Relaxed point defects in YGe2Lu (Amm2)

Each is one defect in a periodic cell, named by the atoms that it adds and removes. Nearby atoms may have rearranged, and its site needn't be the most stable one. Unless it was free, the lattice is the bulk crystal's, which may come from another functional.

One Lu vacancy (Ge24Lu11Y12), relaxed in r2SCAN:
47
Lattice="0 0 10.5918 -7.8272 -6.3281 5.2959 15.6545 0 -21.1837" pbc="T T T"
Ge 9.784 -4.182 -15.002
Ge 13.746 0 -14.933
Y 11.751 -2.086 -14.406
Lu 9.784 -4.203 -12.079
Lu 9.784 0 -12.033
Lu 13.698 0 -12.031
Ge 7.823 -2.109 -11.496
Ge 11.745 -2.109 -11.496
Ge 5.869 -2.136 -9.677
Ge 9.784 -2.109 -9.659
Y 7.86 -4.229 -9.089
Y 7.809 0 -9.109
Y 11.76 0 -9.109
Lu 5.854 -2.108 -6.743
Lu 9.784 -2.061 -6.743
Ge 3.918 -4.219 -6.2
Ge 7.862 -4.243 -6.16
Ge 7.804 0 -6.222
Ge 11.764 0 -6.222
Ge 1.957 -4.219 -4.363
Ge 5.872 -4.192 -4.381
Ge 9.784 0 -4.39
Ge 5.822 0 -4.341
Y 3.881 -2.099 -3.794
Y 7.817 -2.086 -3.814
Lu 1.957 -4.267 -1.447
Lu 5.887 -4.22 -1.447
Lu 5.87 0 -1.439
Ge 0.034 -2.085 -0.864
Ge 3.879 -2.085 -0.864
Ge -1.955 -2.136 0.915
Ge 1.957 -2.147 0.886
Y 0.024 0 1.403
Y 3.89 0 1.403
Y -0.011 -4.242 1.482
Y 3.924 -4.242 1.482
Lu -1.94 -2.108 3.849
Lu 1.957 -2.126 3.808
Ge -3.948 -4.243 4.432
Ge -0.004 -4.219 4.392
Ge 0.011 0 4.351
Ge 3.902 0 4.351
Ge 1.957 0 6.074
Ge -1.958 -4.192 6.21
Y 0.032 -2.099 6.798
Lu -1.974 -4.22 9.145
Y -3.946 -4.229 12.094

One Y vacancy (Ge24Lu12Y11), relaxed in r2SCAN:
47
Lattice="0 0 10.5918 -7.8272 -6.3281 5.2959 15.6545 0 -21.1837" pbc="T T T"
Ge 9.709 -4.288 -15.01
Ge 13.71 0 -14.968
Y 11.744 -2.12 -14.414
Lu 9.761 -4.22 -12.056
Lu 9.805 0 -12.046
Lu 13.725 0 -11.986
Ge 7.827 -2.107 -11.51
Ge 11.753 -2.131 -11.492
Ge 5.86 -2.102 -9.668
Ge 9.794 -2.102 -9.668
Y 7.827 -4.209 -9.093
Y 7.827 0 -9.117
Y 11.763 0 -9.123
Lu 5.864 -2.089 -6.746
Lu 9.79 -2.089 -6.746
Ge 3.926 -4.197 -6.196
Ge 7.827 -4.195 -6.178
Ge 7.827 0 -6.191
Ge 11.784 0 -6.232
Ge 5.945 -4.288 -4.418
Ge 1.967 -4.226 -4.372
Ge 5.851 0 -4.356
Ge 9.804 0 -4.356
Y 3.911 -2.12 -3.822
Y 7.827 -2.069 -3.815
Lu 1.963 -4.239 -1.45
Lu 5.893 -4.22 -1.464
Lu 5.85 0 -1.454
Lu 1.93 0 -1.394
Ge 0 -2.133 -0.882
Ge 3.901 -2.131 -0.9
Ge -1.882 -2.04 0.878
Ge 1.882 -2.04 0.878
Y 0 -4.259 1.481
Y 3.916 -4.209 1.474
Y 3.892 0 1.469
Lu -1.934 -2.108 3.832
Lu 1.934 -2.108 3.832
Ge -3.926 -4.197 4.396
Ge 0 -4.221 4.378
Ge 0 0 4.405
Ge 3.871 0 4.36
Ge -1.967 -4.226 6.22
Ge 1.945 0 6.215
Y 0 -2.119 6.795
Lu -1.963 -4.239 9.141
Y -3.916 -4.209 12.065

One Ge vacancy (Ge23Lu12Y12), relaxed in r2SCAN:
47
Lattice="0 0 10.5918 -7.8272 -6.3281 5.2959 15.6545 0 -21.1837" pbc="T T T"
Y 15.622 0 -19.683
Ge 9.784 -4.219 -14.955
Ge 13.685 0 -14.985
Y 11.75 -2.108 -14.41
Lu 9.784 -4.255 -12.053
Lu 9.784 0 -12.056
Lu 13.7 0 -12.046
Ge 7.827 -2.127 -11.5
Ge 11.742 -2.127 -11.5
Ge 9.784 -2.174 -9.699
Ge 5.901 -2.132 -9.667
Y 7.846 -4.296 -9.112
Y 7.858 0 -9.136
Y 11.711 0 -9.136
Lu 5.871 -2.077 -6.75
Lu 9.784 -2.125 -6.755
Ge 3.914 -4.201 -6.204
Ge 7.812 -4.214 -6.192
Ge 7.862 0 -6.232
Ge 11.706 0 -6.232
Ge 1.957 -4.154 -4.403
Ge 5.84 -4.196 -4.371
Ge 5.883 0 -4.393
Ge 9.784 0 -4.395
Y 7.818 -2.108 -3.818
Y 3.894 -2.032 -3.816
Lu 5.87 -4.252 -1.454
Lu 1.957 -4.203 -1.459
Lu 5.868 0 -1.455
Lu 1.957 0 -1.356
Ge -0.015 -2.114 -0.896
Ge 3.929 -2.114 -0.896
Ge -1.987 -2.132 0.925
Ge 1.957 -2.109 0.933
Y -0.009 -4.22 1.478
Y 3.923 -4.22 1.478
Y 3.946 0 1.501
Lu -1.957 -2.077 3.842
Lu 1.957 -2.073 3.835
Ge -3.898 -4.214 4.4
Ge -0.001 -4.201 4.388
Ge 0.029 0 4.447
Ge 3.885 0 4.447
Ge -1.926 -4.196 6.221
Y 0.019 -2.032 6.775
Lu -1.957 -4.252 9.138
Y -3.933 -4.296 12.071
